Relaxed structures from a DFT study of the aqueous cleavage of the Si-N bond of Si(NHSiH3)(OSiH3)(OH)-NHSiH3 (a cluster model of silicon oxynitride) by F⁻; 3 further explicit waters

They can include metastable forms and fragments. Learned potentials proposed many of the starting structures.

The reactants' complex (1 F, 18 H, 2 N, 5 O and 4 Si atoms, charge -1, singlet), relaxed in B3LYP-D4 in a continuum of water:
30
pbc="F F F"
O 0.17 0.723 -2.033
Si 0.396 -0.332 -0.815
N 0.79 0.325 0.711
Si 2.271 0.169 1.584
O 1.703 -1.226 -1.248
Si 2.27 -2.745 -1.507
N -1.018 -1.299 -0.591
Si -1.278 -2.282 0.823
F -1.578 2.536 -1.788
O -0.395 3.921 0.061
O -2.972 0.98 -0.195
O -1.446 2.084 1.908
H -0.532 1.446 -1.95
H 0.07 0.898 1.167
H 3.433 0.743 0.854
H 2.603 -1.251 1.873
H 2.117 0.893 2.87
H 1.15 -3.718 -1.506
H 2.959 -2.782 -2.819
H 3.232 -3.1 -0.437
H -1.475 -1.635 -1.441
H -0.03 -2.955 1.268
H -2.289 -3.313 0.48
H -1.78 -1.468 1.957
H -0.826 3.421 -0.689
H 0.553 3.746 -0.036
H -2.459 0.155 -0.314
H -2.535 1.61 -0.829
H -1.043 2.801 1.368
H -2.063 1.654 1.274

The products' complex (1 F, 18 H, 2 N, 5 O and 4 Si atoms, charge -1, singlet), relaxed in B3LYP-D4 in a continuum of water:
30
pbc="F F F"
O 1.808 2.229 0.483
Si 0.526 1.267 -0.057
N 0.287 0.88 -1.735
Si 0.958 -0.49 -2.53
O 1.473 -0.189 0.141
Si 2.851 -0.632 0.868
N -0.535 -1.661 2.418
Si -0.791 -2.889 1.209
F -0.422 2.772 -0.307
O -3.227 0.691 0.237
O -0.614 0.837 1.103
O -2.811 2.921 -1.504
H 1.589 3.171 0.498
H -0.268 1.515 -2.303
H 0.47 -1.804 -2.036
H 0.537 -0.394 -3.96
H 2.445 -0.543 -2.534
H 4.05 0.038 0.293
H 2.835 -0.347 2.33
H 3.034 -2.097 0.696
H 0.314 -1.758 2.979
H 0.523 -3.235 0.628
H -1.69 -2.349 0.161
H -1.418 -4.131 1.743
H -3.254 1.418 -0.419
H -2.297 0.727 0.568
H -0.461 -0.044 1.53
H -1.903 2.905 -1.12
H -2.693 2.67 -2.432
H -1.315 -1.479 3.053

An intermediate (1 F, 18 H, 2 N, 5 O and 4 Si atoms, charge -1, singlet), relaxed in B3LYP-D4 in a continuum of water:
30
pbc="F F F"
O 0.646 -0.638 -1.505
Si -0.697 -0.561 -0.449
N -1.793 -1.911 -0.367
Si -1.81 -3.118 0.856
O 0.268 -1.218 0.869
Si 1.724 -1.902 1.093
N -0.941 0.911 0.445
Si -0.303 1.246 2.005
F -1.654 0.105 -1.805
O -1.125 2.612 -2.797
O 0.969 3.59 -1.2
O 2.501 1.329 -1.064
H 0.413 -0.422 -2.419
H -2.578 -1.911 -1.015
H -1.975 -2.595 2.239
H -2.983 -3.998 0.583
H -0.609 -3.997 0.867
H 1.782 -2.448 2.475
H 2.833 -0.919 0.949
H 1.989 -3.019 0.148
H -1.504 1.641 0.016
H -0.796 0.351 3.085
H -0.745 2.627 2.36
H 1.183 1.247 2.081
H -1.318 1.72 -2.443
H -0.404 2.956 -2.223
H 1.54 2.789 -1.082
H 0.629 3.787 -0.314
H 2.902 1.164 -0.197
H 1.858 0.587 -1.19

An intermediate (1 F, 18 H, 2 N, 5 O and 4 Si atoms, charge -1, singlet), relaxed in B3LYP-D4 in a continuum of water:
30
pbc="F F F"
O -1.354 1.205 -0.655
Si 0.16 0.92 -0.076
N 1.464 0.416 -1.099
Si 2.627 1.449 -1.848
O 0.386 1.051 1.584
Si 1.089 2.173 2.554
N -0.265 -1.01 0.328
Si 0.812 -1.806 1.514
F 0.625 2.571 -0.302
O -1.053 -2.17 -2.33
O -2.955 -0.724 -1.327
O -3.133 -1.177 1.208
H -1.983 0.449 -0.915
H 1.572 -0.571 -1.318
H 2.045 2.412 -2.82
H 3.56 0.567 -2.601
H 3.436 2.231 -0.878
H 0.307 3.435 2.598
H 1.133 1.598 3.921
H 2.475 2.478 2.122
H -0.345 -1.543 -0.556
H 0.804 -3.261 1.227
H 2.189 -1.294 1.377
H 0.275 -1.572 2.869
H -0.567 -1.614 -2.957
H -1.845 -1.603 -2.03
H -3.187 -1.035 0.201
H -3.711 -0.433 -1.856
H -1.224 -1.031 0.72
H -3.338 -2.113 1.347

An intermediate (1 F, 18 H, 2 N, 5 O and 4 Si atoms, charge -1, singlet), relaxed in B3LYP-D4 in a continuum of water:
30
pbc="F F F"
O 1.753 0.432 0.286
Si 0.53 -0.153 -0.668
N 0.118 -1.585 0.702
Si -1.6 -2.04 0.857
O -0.996 0.439 -0.318
Si -2.022 1.522 -1.001
N 0.74 -1.37 -1.878
Si 1.018 -1.09 -3.561
F 0.808 1.062 -1.861
O 1.223 -0.148 2.737
O -0.035 2.059 3.202
O 1.249 3.128 0.959
H 0.711 -2.408 0.547
H 0.467 -1.184 1.62
H -2.224 -2.153 -0.477
H -1.652 -3.369 1.517
H -2.288 -1.054 1.711
H -2.266 1.204 -2.431
H -1.51 2.909 -0.895
H -3.307 1.428 -0.265
H 0.671 -2.351 -1.618
H -0.069 -0.325 -4.224
H 2.298 -0.393 -3.85
H 1.083 -2.429 -4.208
H 0.455 1.169 3.08
H 1.879 -0.483 3.363
H -0.969 1.859 3.045
H 1.687 0.195 1.277
H 0.742 2.869 1.764
H 1.505 2.257 0.586

A reactant or product on its own (12 H, 2 N, 2 O and 4 Si atoms, singlet), relaxed in B3LYP-D4 in a continuum of water:
20
pbc="F F F"
O -0.468 2.653 0.608
Si -0.145 1.068 0.306
N -0.271 0.276 1.81
Si 0.622 -1.123 2.308
N 1.383 0.756 -0.39
Si 1.707 -0.051 -1.89
O -1.207 0.523 -0.821
Si -2.342 -0.632 -1.118
H -0.572 3.248 -0.15
H -0.959 0.631 2.475
H 2.027 -0.804 2.679
H -0.058 -1.699 3.493
H 0.669 -2.133 1.222
H 2.202 1.099 0.114
H 1.002 -1.356 -1.957
H 1.283 0.743 -3.073
H 3.171 -0.278 -1.972
H -2.071 -1.84 -0.302
H -2.285 -0.975 -2.557
H -3.688 -0.106 -0.785

A reactant or product on its own (1 F, 8 H, 1 N, 2 O and 3 Si atoms, singlet), relaxed in B3LYP-D4 in a continuum of water:
15
pbc="F F F"
O -1.814 -1.829 0.58
Si -0.799 -0.566 0.766
F -0.587 -0.567 2.366
N -1.4 0.91 0.201
Si -0.566 2.124 -0.73
O 0.649 -0.774 0.087
Si 2.186 -1.348 -0.063
H -2.197 -1.997 -0.295
H -2.376 1.12 0.418
H -0.269 1.659 -2.109
H -1.45 3.31 -0.796
H 0.721 2.489 -0.089
H 2.859 -1.311 1.257
H 2.141 -2.74 -0.568
H 2.902 -0.481 -1.025
